Relaxed structures: W2GaSi3

In W2GaSi3, every Ga atom was replaced by Al, Zn or In. Each began in the structure of W2GaSi3, and the atoms and the lattice relaxed within its symmetry.

W2GaSi3 (P4mm), relaxed in LDA (VASP):
{"group": "P4mm", "cell": {"a": 3.193, "c": 8.002}, "sites": [["Ga", "1a", 0, 0, 0.6633], ["Si", "1a", 0, 0, 0.3295], ["Si", "1b", 0.5, 0.5, 0.161], ["Si", "1b", 0.5, 0.5, 0.8316], ["W", "1a", 0, 0, 0.9998], ["W", "1b", 0.5, 0.5, 0.4839]]}

W2GaSi3 (P4mm), relaxed in mBEEF (VASP):
{"group": "P4mm", "cell": {"a": 3.191, "c": 8.01}, "sites": [["Ga", "1a", 0, 0, 0.6645], ["Si", "1a", 0, 0, 0.329], ["Si", "1b", 0.5, 0.5, 0.1606], ["Si", "1b", 0.5, 0.5, 0.8328], ["W", "1a", 0, 0, 0.0003], ["W", "1b", 0.5, 0.5, 0.4819]]}

W2GaSi3 (P4mm), relaxed in SCAN (GPAW):
{"group": "P4mm", "cell": {"a": 3.206, "c": 8.03}, "sites": [["Ga", "1a", 0, 0, 0.6625], ["Si", "1a", 0, 0, 0.3299], ["Si", "1b", 0.5, 0.5, 0.1604], ["Si", "1b", 0.5, 0.5, 0.8335], ["W", "1a", 0, 0, 0.0004], ["W", "1b", 0.5, 0.5, 0.4825]]}

W2AlSi3 (P4mm), relaxed in r2SCAN (our DFT code) (doubtful: two programs disagree under PBEsol):
{"group": "P4mm", "cell": {"a": 3.211, "c": 8.038}, "sites": [["Al", "1a", 0, 0, 0.6629], ["Si", "1a", 0, 0, 0.3304], ["Si", "1b", 0.5, 0.5, 0.1615], ["Si", "1b", 0.5, 0.5, 0.8317], ["W", "1a", 0, 0, 0.9997], ["W", "1b", 0.5, 0.5, 0.4829]]}

W2AlSi3 (P4mm), relaxed in PBEsol (our DFT code) (doubtful: two programs disagree under PBEsol):
{"group": "P4mm", "cell": {"a": 3.203, "c": 8.047}, "sites": [["Al", "1a", 0, 0, 0.6629], ["Si", "1a", 0, 0, 0.3302], ["Si", "1b", 0.5, 0.5, 0.1617], ["Si", "1b", 0.5, 0.5, 0.8317], ["W", "1a", 0, 0, 0.9996], ["W", "1b", 0.5, 0.5, 0.4829]]}

W2AlSi3 (P4mm), relaxed in LDA (VASP):
{"group": "P4mm", "cell": {"a": 3.191, "c": 8.014}, "sites": [["Al", "1a", 0, 0, 0.6628], ["Si", "1a", 0, 0, 0.3307], ["Si", "1b", 0.5, 0.5, 0.1615], ["Si", "1b", 0.5, 0.5, 0.8313], ["W", "1a", 0, 0, 0.9995], ["W", "1b", 0.5, 0.5, 0.4833]]}

W2AlSi3 (P4mm), relaxed in mBEEF (VASP):
{"group": "P4mm", "cell": {"a": 3.186, "c": 8.01}, "sites": [["Al", "1a", 0, 0, 0.663], ["Si", "1a", 0, 0, 0.3304], ["Si", "1b", 0.5, 0.5, 0.1615], ["Si", "1b", 0.5, 0.5, 0.8317], ["W", "1a", 0, 0, 0], ["W", "1b", 0.5, 0.5, 0.4824]]}

W2AlSi3 (P4mm), relaxed in SCAN (GPAW):
{"group": "P4mm", "cell": {"a": 3.2, "c": 8.033}, "sites": [["Al", "1a", 0, 0, 0.6624], ["Si", "1a", 0, 0, 0.3313], ["Si", "1b", 0.5, 0.5, 0.161], ["Si", "1b", 0.5, 0.5, 0.8317], ["W", "1a", 0, 0, 0.9999], ["W", "1b", 0.5, 0.5, 0.4828]]}

W2ZnSi3 (P4mm), relaxed in PBEsol (our DFT code) (doubtful: two programs disagree under PBEsol):
{"group": "P4mm", "cell": {"a": 3.183, "c": 8.134}, "sites": [["Si", "1a", 0, 0, 0.3306], ["Si", "1b", 0.5, 0.5, 0.1619], ["Si", "1b", 0.5, 0.5, 0.8276], ["W", "1a", 0, 0, 0.004], ["W", "1b", 0.5, 0.5, 0.4802], ["Zn", "1a", 0, 0, 0.6649]]}

W2ZnSi3 (P4mm), relaxed in LDA (VASP):
{"group": "P4mm", "cell": {"a": 3.171, "c": 8.085}, "sites": [["Si", "1a", 0, 0, 0.3314], ["Si", "1b", 0.5, 0.5, 0.1618], ["Si", "1b", 0.5, 0.5, 0.8266], ["W", "1a", 0, 0, 0.0037], ["W", "1b", 0.5, 0.5, 0.4811], ["Zn", "1a", 0, 0, 0.6646]]}

W2ZnSi3 (P4mm), relaxed in mBEEF (VASP):
{"group": "P4mm", "cell": {"a": 3.173, "c": 8.096}, "sites": [["Si", "1a", 0, 0, 0.3309], ["Si", "1b", 0.5, 0.5, 0.1613], ["Si", "1b", 0.5, 0.5, 0.8286], ["W", "1a", 0, 0, 0.0046], ["W", "1b", 0.5, 0.5, 0.4787], ["Zn", "1a", 0, 0, 0.6649]]}

W2ZnSi3 (P4mm), relaxed in SCAN (GPAW):
{"group": "P4mm", "cell": {"a": 3.183, "c": 8.101}, "sites": [["Si", "1a", 0, 0, 0.3329], ["Si", "1b", 0.5, 0.5, 0.1604], ["Si", "1b", 0.5, 0.5, 0.8272], ["W", "1a", 0, 0, 0.004], ["W", "1b", 0.5, 0.5, 0.4799], ["Zn", "1a", 0, 0, 0.6646]]}

W2InSi3 (P4mm), relaxed in PBEsol (our DFT code) (doubtful: two programs disagree under PBEsol):
{"group": "P4mm", "cell": {"a": 3.23, "c": 8.586}, "sites": [["In", "1a", 0, 0, 0.6635], ["Si", "1a", 0, 0, 0.318], ["Si", "1b", 0.5, 0.5, 0.1618], ["Si", "1b", 0.5, 0.5, 0.8625], ["W", "1a", 0, 0, 0.0076], ["W", "1b", 0.5, 0.5, 0.4557]]}

W2InSi3 (P4mm), relaxed in LDA (VASP):
{"group": "P4mm", "cell": {"a": 3.218, "c": 8.525}, "sites": [["In", "1a", 0, 0, 0.6633], ["Si", "1a", 0, 0, 0.3189], ["Si", "1b", 0.5, 0.5, 0.1616], ["Si", "1b", 0.5, 0.5, 0.861], ["W", "1a", 0, 0, 0.0073], ["W", "1b", 0.5, 0.5, 0.4571]]}

W2InSi3 (P4mm), relaxed in mBEEF (VASP):
{"group": "P4mm", "cell": {"a": 3.216, "c": 8.566}, "sites": [["In", "1a", 0, 0, 0.6633], ["Si", "1a", 0, 0, 0.3183], ["Si", "1b", 0.5, 0.5, 0.1617], ["Si", "1b", 0.5, 0.5, 0.8634], ["W", "1a", 0, 0, 0.0083], ["W", "1b", 0.5, 0.5, 0.4542]]}

W2InSi3 (P4mm), relaxed in SCAN (GPAW):
{"group": "P4mm", "cell": {"a": 3.229, "c": 8.569}, "sites": [["In", "1a", 0, 0, 0.663], ["Si", "1a", 0, 0, 0.3194], ["Si", "1b", 0.5, 0.5, 0.1612], ["Si", "1b", 0.5, 0.5, 0.8625], ["W", "1a", 0, 0, 0.0078], ["W", "1b", 0.5, 0.5, 0.4552]]}
